Relaxed surfaces of Ta2SiC (P63/mmc)

Miller indices refer to the conventional cell with roughly a = 3.2 Å, c = 12.3 Å. A slab's termination, or an adsorbate's site, needn't be the most stable one. Unless it was free, the lattice is the bulk crystal's, which may come from another functional.

A (10-10) slab (8 C, 8 Si and 16 Ta atoms), relaxed in r2SCAN:
32
Lattice="3.2168 0 0 0 12.2455 0 0 0 26.9717" pbc="T T F"
Si 1.608 3.061 7.474
Ta 0 1.278 8.545
Ta 0 4.845 8.545
C 1.608 0.005 9.264
C 1.608 6.118 9.264
Si 0 3.061 10.305
Ta 0 7.21 10.275
Ta 0 11.159 10.275
Si 1.608 9.184 11
Ta 1.608 1.239 11.225
Ta 1.608 4.884 11.225
C 0 0.01 12.101
C 0 6.113 12.101
Ta 1.608 7.322 13.016
Ta 1.608 11.046 13.016
Si 1.608 3.061 13.081
Si 0 9.184 13.891
Ta 0 1.199 13.956
Ta 0 4.923 13.956
C 1.608 6.133 14.871
C 1.608 12.236 14.871
Ta 0 7.362 15.746
Ta 0 11.006 15.746
Si 0 3.061 15.972
Ta 1.608 1.087 16.696
Ta 1.608 5.036 16.696
Si 1.608 9.184 16.666
C 0 6.128 17.708
C 0 12.24 17.708
Ta 1.608 7.4 18.427
Ta 1.608 10.968 18.427
Si 0 9.184 19.497

A (10-11) slab (10 C, 10 Si and 20 Ta atoms), relaxed in r2SCAN with the first 17 atoms held:
40
Lattice="3.2168 0 0 1.6084 12.5584 0 0 0 29.4246" pbc="T T F"
Ta 1.608 12.069 12.052
Ta 1.608 5.687 12.505
C 3.217 10.704 12.694
Ta 3.217 3.163 12.883
Ta 1.608 9.34 13.335
Si 3.217 7.307 13.825
C 1.608 4.116 14.052
Si 3.217 0.925 14.278
Ta 3.217 11.451 14.768
Ta 3.217 5.069 15.221
C 1.608 10.087 15.41
Ta 1.608 2.545 15.599
Ta 3.217 8.722 16.052
Si 1.608 6.689 16.542
C 3.217 3.498 16.768
Si 1.608 0.307 16.995
Ta 1.608 10.833 17.485
Ta 3.216 4.393 7.641
Si 3.216 2.052 8.449
C 1.608 5.381 8.595
Ta 1.608 0.16 9.495
Ta 3.216 6.209 9.836
C 1.608 11.326 9.864
Ta 1.608 3.693 10.172
Ta 3.216 10.053 10.647
Si 1.608 7.973 10.982
C 3.217 4.7 11.334
Si 1.608 1.545 11.567
Ta 1.608 4.465 17.891
C 3.217 9.467 18.124
Ta 3.217 1.914 18.378
Ta 1.608 8.066 18.709
Si 3.216 6.075 19.189
C 1.609 2.867 19.531
Si 1.608 12.24 19.885
Ta 3.217 10.133 20.156
Ta 3.217 3.938 20.515
C 1.608 8.828 20.882
Ta 3.217 7.421 21.305
Si 1.609 5.441 21.957

A (20-21) slab (16 C, 16 Si and 32 Ta atoms), relaxed in r2SCAN with the first 28 atoms held:
64
Lattice="3.2168 0 0 1.6084 24.6489 0 0 0 27.836" pbc="T T F"
Ta 1.608 16.545 11.602
Si 1.608 2.307 11.852
C 3.217 11.537 11.967
Si 1.608 20.768 12.082
Ta 1.608 6.53 12.332
Ta 3.217 0.341 12.563
C 3.217 17.621 12.659
Ta 1.608 10.252 12.755
Ta 3.217 4.063 12.986
Si 1.608 14.474 13.236
C 3.217 23.704 13.351
Si 3.217 8.286 13.466
Ta 1.608 18.697 13.716
Ta 3.217 12.508 13.947
C 1.608 5.139 14.043
Ta 1.608 22.419 14.139
Ta 3.217 16.23 14.37
Si 3.217 1.992 14.619
C 1.608 11.223 14.735
Si 3.217 20.453 14.85
Ta 3.217 6.215 15.1
Ta 1.608 0.026 15.33
C 1.608 17.306 15.427
Ta 3.217 9.937 15.523
Ta 1.608 3.748 15.754
Si 3.217 14.159 16.003
C 1.608 23.39 16.119
Si 1.608 7.971 16.234
Ta 3.217 4.683 7.662
Si 1.609 15.132 7.773
C 1.609 5.788 8.483
Ta 3.217 13.206 8.573
Si 3.217 2.444 8.723
Ta 3.217 16.823 8.986
C 1.609 11.861 9.133
Ta 3.217 6.749 9.622
C 1.608 18.019 9.841
Ta 1.609 0.671 9.977
Ta 3.217 10.667 10.027
Ta 1.608 4.285 10.24
Si 3.217 14.806 10.505
C 1.609 23.966 10.497
Si 1.608 8.636 10.566
Ta 3.217 18.965 10.998
Ta 1.609 12.868 11.222
C 3.217 5.42 11.277
Ta 3.217 22.784 11.411
Ta 3.217 18.422 16.443
Ta 1.608 12.154 16.657
C 3.217 4.782 16.848
Ta 3.217 22.064 16.858
Ta 1.608 15.979 17.082
Si 1.608 1.715 17.543
C 3.217 10.98 17.577
Si 1.608 20.14 17.566
Ta 1.608 5.943 17.717
Ta 1.608 24.3 18.046
Ta 1.608 9.626 18.136
C 3.217 16.939 18.223
Si 3.217 7.676 18.897
C 3.217 23.092 18.923
Ta 1.609 18.126 19.081
Ta 1.608 21.743 19.494
Si 3.217 19.816 20.299

A (10-12) slab (10 C, 10 Si and 20 Ta atoms), relaxed in r2SCAN:
40
Lattice="3.2168 0 0 0 13.4534 0 0 0 27.7175" pbc="T T F"
Ta 0 3.639 7.605
Si 0 1.189 7.975
C 1.608 4.391 8.743
Ta 1.608 12.589 8.678
C 0 11.143 8.788
Si 0 7.594 9.062
Ta 1.608 9.726 9.244
Ta 1.608 2.472 9.988
Ta 0 5.091 10.067
Si 1.608 0.084 10.952
Ta 0 11.46 11.094
C 0 3.205 11.287
C 1.608 9.966 11.367
Si 1.608 6.416 11.692
Ta 0 8.486 11.696
Ta 0 1.386 12.547
Ta 1.608 3.929 12.609
Ta 1.608 10.305 13.53
Si 0 12.393 13.512
C 1.608 2.112 13.859
C 0 8.839 13.859
Si 0 5.284 14.205
Ta 1.608 7.372 14.187
Ta 1.608 0.295 15.108
Ta 0 2.837 15.17
Ta 0 9.191 16.022
Si 1.608 11.262 16.025
C 0 1.019 16.43
C 1.608 7.711 16.351
Ta 0 6.217 16.623
Si 1.608 4.14 16.765
Ta 1.608 1.751 17.729
Ta 0 12.587 17.65
Ta 1.608 7.951 18.473
Si 0 10.083 18.655
C 0 6.534 18.929
Ta 1.608 5.088 19.039
C 1.608 13.286 18.974
Si 0 3.035 19.742
Ta 0 0.585 20.113
